Relaxed structures: P6/mmm NbAu2(11-20) on Pnma CoB(210)

4 cells of NbAu2(11-20) on 3 of CoB(210), with [1-101] along [1-21]; the film is strained by +4.0% and +1.0% in the plane and −2.1% along its normal. The learned potential PET-MAD placed the film on the substrate, for up to three pairs of terminations. DFT then relaxed up to 6 Å on each side of the interface, with the rest of the substrate held and the rest of the film rigid, and the same atoms of each slab alone.

The interface (40 Au, 72 B, 72 Co and 20 Nb atoms), relaxed in r2SCAN+rVV10:
204
Lattice="3.88 7.941 0 -7.7599 7.941 0 0 0 34.56" pbc="T T F"
B -3.355 6.405 6.54
B 0.525 6.405 6.54
B -6.347 10.376 6.539
B -2.467 10.376 6.539
B 1.413 10.376 6.539
B -3.355 14.346 6.54
Co -3.357 4.349 6.755
Co 0.523 4.349 6.755
Co -6.344 8.319 6.757
Co -2.464 8.319 6.757
Co 1.416 8.319 6.757
Co -3.357 12.29 6.755
B -1.438 3.846 7.019
B -4.383 7.817 7.019
B -0.503 7.817 7.019
B 3.377 7.817 7.019
B -5.318 11.787 7.019
B -1.438 11.787 7.019
Co -0.497 1.994 7.074
Co -5.322 5.965 7.073
Co -1.442 5.965 7.073
Co 2.438 5.965 7.073
Co -4.377 9.934 7.074
Co -0.497 9.934 7.074
B -2.41 4.734 8.429
B 1.47 4.734 8.429
B -7.291 8.705 8.43
B -3.411 8.705 8.43
B 0.469 8.705 8.43
B -2.41 12.675 8.429
Co -2.43 2.655 8.595
Co -3.39 6.626 8.596
Co 0.49 6.626 8.596
Co -6.31 10.596 8.595
Co -2.43 10.596 8.595
Co -3.39 14.567 8.596
Co -0.5 4.254 9.021
Co -5.32 8.225 9.021
Co -1.44 8.225 9.021
Co 2.44 8.225 9.021
Co -4.38 12.195 9.021
Co -0.5 12.195 9.021
B -0.487 2.159 9.121
B -5.334 6.129 9.121
B -1.454 6.129 9.121
B 2.426 6.129 9.121
B -4.367 10.1 9.121
B -0.487 10.1 9.121
B 0.481 3.077 10.387
B -6.301 7.047 10.387
B -2.421 7.047 10.387
B 1.459 7.047 10.387
B -3.399 11.018 10.387
B 0.481 11.018 10.387
Co -2.426 4.943 10.524
Co 1.454 4.943 10.524
Co -7.272 8.914 10.524
Co -3.393 8.914 10.524
Co 0.487 8.914 10.524
Co -2.426 12.884 10.524
Co -1.446 2.596 10.941
Co -4.374 6.566 10.941
Co -0.494 6.566 10.941
Co -5.326 10.537 10.941
Co -1.446 10.537 10.941
Co -4.374 14.507 10.941
B -0.487 4.449 11.099
B -5.333 8.419 11.099
B -1.453 8.419 11.099
B 2.427 8.419 11.099
B -4.367 12.389 11.099
B -0.487 12.389 11.099
B -3.393 5.4 12.331
B 0.487 5.4 12.331
B -6.307 9.37 12.331
B -2.427 9.37 12.331
B 1.453 9.37 12.331
B -3.393 13.341 12.331
Co 0.494 3.282 12.489
Co -6.314 7.252 12.489
Co -2.434 7.252 12.489
Co 1.446 7.252 12.489
Co -3.386 11.223 12.489
Co 0.494 11.223 12.489
Co -0.492 0.957 12.891
Co -1.446 4.927 12.907
Co -4.376 8.89 12.898
Co -0.488 8.88 12.9
Co -5.338 12.867 12.894
Co -1.438 12.872 12.889
B -4.352 6.781 13.04
B -5.343 10.749 13.044
B -1.451 10.745 13.037
B -4.376 14.724 13.046
B -1.454 2.813 13.051
B -0.489 6.774 13.073
B -2.427 3.755 14.304
B 1.439 3.753 14.288
B -7.283 7.72 14.285
B -3.382 7.721 14.305
B 0.486 7.708 14.323
B -2.435 11.688 14.265
Co -6.309 9.564 14.449
Co -2.435 9.566 14.421
Co 1.449 9.572 14.427
Co -3.4 13.549 14.413
Co -3.385 5.607 14.46
Co 0.479 5.615 14.475
Co -5.33 7.243 14.807
Co -4.384 11.205 14.813
Co -0.486 11.22 14.819
Co -0.51 3.276 14.865
Co -1.458 7.245 14.916
Co 2.437 7.252 14.872
B -0.47 1.159 15.003
B 2.402 5.146 15.002
B -4.354 9.091 15.023
B -0.461 9.101 15.001
B -1.476 13.083 14.965
B -1.475 5.125 15.069
B -3.368 10.051 16.246
B -2.479 14.007 16.244
B 0.545 2.081 16.281
B -2.454 6.082 16.338
B 1.429 6.062 16.339
B 0.525 10.048 16.272
Co -2.441 11.902 16.328
Co 1.442 3.942 16.379
Co -2.482 3.964 16.54
Co -7.256 7.933 16.462
Co -3.379 7.95 16.499
Co 0.489 7.904 16.457
Co -1.399 1.665 16.704
Co -1.401 9.619 16.666
Co -4.398 13.515 16.714
Co -4.446 5.66 16.774
B -5.337 7.467 16.766
Co -5.282 9.594 16.817
B -4.373 11.468 16.843
B -0.549 11.47 16.846
B -0.438 3.427 16.934
Co -0.546 5.525 16.863
B -1.452 7.457 17.039
B 2.442 7.475 16.971
Nb 0.616 1.988 18.745
Nb -2.969 5.941 18.739
Au 1.723 4.94 18.839
Au -2.134 12.812 18.818
Nb -5.093 7.929 18.898
Au -2.247 8.836 18.915
Au -4.163 10.836 18.909
Au -0.188 10.818 18.893
Au -4.033 14.868 18.892
Nb -1.19 3.946 18.994
Au -0.214 6.93 18.997
Au 1.713 8.819 18.964
Au 0.777 3.885 21.134
Au -5.102 5.905 21.13
Nb -2.171 10.849 21.138
Nb -4.072 12.837 21.126
Au -1.181 1.98 21.195
Au -3.162 3.944 21.159
Au -1.215 5.833 21.211
Nb 1.714 6.883 21.198
Au -3.17 7.808 21.194
Au -7.02 7.928 21.18
Nb -0.231 8.838 21.192
Au -5.094 9.817 21.184
Nb 0.741 1.92 23.431
Nb -1.199 3.905 23.431
Au 1.716 4.93 23.429
Nb -3.139 5.89 23.431
Au -0.224 6.915 23.429
Nb -5.079 7.875 23.431
Au 1.699 8.842 23.43
Au -2.164 8.9 23.429
Au -0.241 10.828 23.43
Au -4.104 10.885 23.429
Au -2.181 12.813 23.43
Au -4.121 14.798 23.43
Au -1.212 1.957 25.664
Au -3.152 3.942 25.664
Au 0.755 3.868 25.665
Au -5.092 5.927 25.664
Au -1.185 5.854 25.665
Au -3.125 7.839 25.665
Au -7.032 7.912 25.664
Au -5.065 9.824 25.665
Nb 1.714 6.882 25.802
Nb -0.226 8.867 25.802
Nb -2.166 10.852 25.802
Nb -4.106 12.837 25.802
Nb 0.745 1.919 27.777
Nb -1.195 3.905 27.777
Nb -3.135 5.89 27.777
Nb -5.075 7.875 27.777
Au 1.649 4.836 28.063
Au -0.291 6.822 28.063
Au -2.231 8.807 28.063
Au 1.778 8.934 28.064
Au -4.171 10.792 28.063
Au -0.162 10.919 28.064
Au -2.102 12.904 28.064
Au -4.042 14.89 28.064

The strained slab of P6/mmm NbAu2(11-20) alone (40 Au and 20 Nb atoms), relaxed in r2SCAN+rVV10:
60
Lattice="3.88 7.941 0 -7.7599 7.941 0 0 0 22.4" pbc="T T F"
Au 1.624 4.837 6.587
Au -0.322 6.817 6.584
Au -2.257 8.807 6.587
Au 1.708 8.897 6.585
Au -4.2 10.789 6.585
Au -0.229 10.885 6.583
Au -2.171 12.868 6.584
Au -4.108 14.857 6.583
Nb 0.701 1.895 6.861
Nb -1.248 3.892 6.862
Nb -3.18 5.867 6.861
Nb -5.128 7.862 6.861
Nb 1.664 6.868 8.853
Nb -0.275 8.852 8.854
Nb -2.216 10.838 8.853
Nb -4.155 12.823 8.853
Au -1.266 1.943 8.961
Au 0.719 3.845 8.96
Au -3.207 3.928 8.963
Au -1.221 5.83 8.963
Au -5.147 5.913 8.961
Au -3.162 7.815 8.961
Au -7.087 7.898 8.963
Au -5.101 9.801 8.963
Nb 0.695 1.902 11.202
Nb -1.245 3.888 11.202
Au 1.67 4.912 11.201
Nb -3.185 5.873 11.202
Au -0.27 6.897 11.201
Nb -5.125 7.858 11.202
Au 1.653 8.825 11.202
Au -2.21 8.883 11.201
Au -0.287 10.81 11.202
Au -4.15 10.868 11.201
Au -2.227 12.796 11.202
Au -4.167 14.781 11.202
Au -1.258 1.939 13.436
Au -3.198 3.924 13.436
Au 0.708 3.851 13.437
Au -1.232 5.836 13.437
Au -5.138 5.91 13.436
Au -3.172 7.821 13.437
Au -7.078 7.895 13.436
Au -5.112 9.807 13.437
Nb 1.667 6.864 13.574
Nb -0.273 8.849 13.574
Nb -2.213 10.835 13.574
Nb -4.153 12.82 13.574
Nb 0.698 1.902 15.549
Nb -1.241 3.887 15.549
Nb -3.182 5.872 15.549
Nb -5.122 7.858 15.549
Au 1.602 4.819 15.834
Au -0.338 6.804 15.834
Au -2.277 8.789 15.834
Au 1.732 8.916 15.836
Au -4.218 10.775 15.834
Au -0.208 10.902 15.836
Au -2.148 12.887 15.836
Au -4.088 14.872 15.836
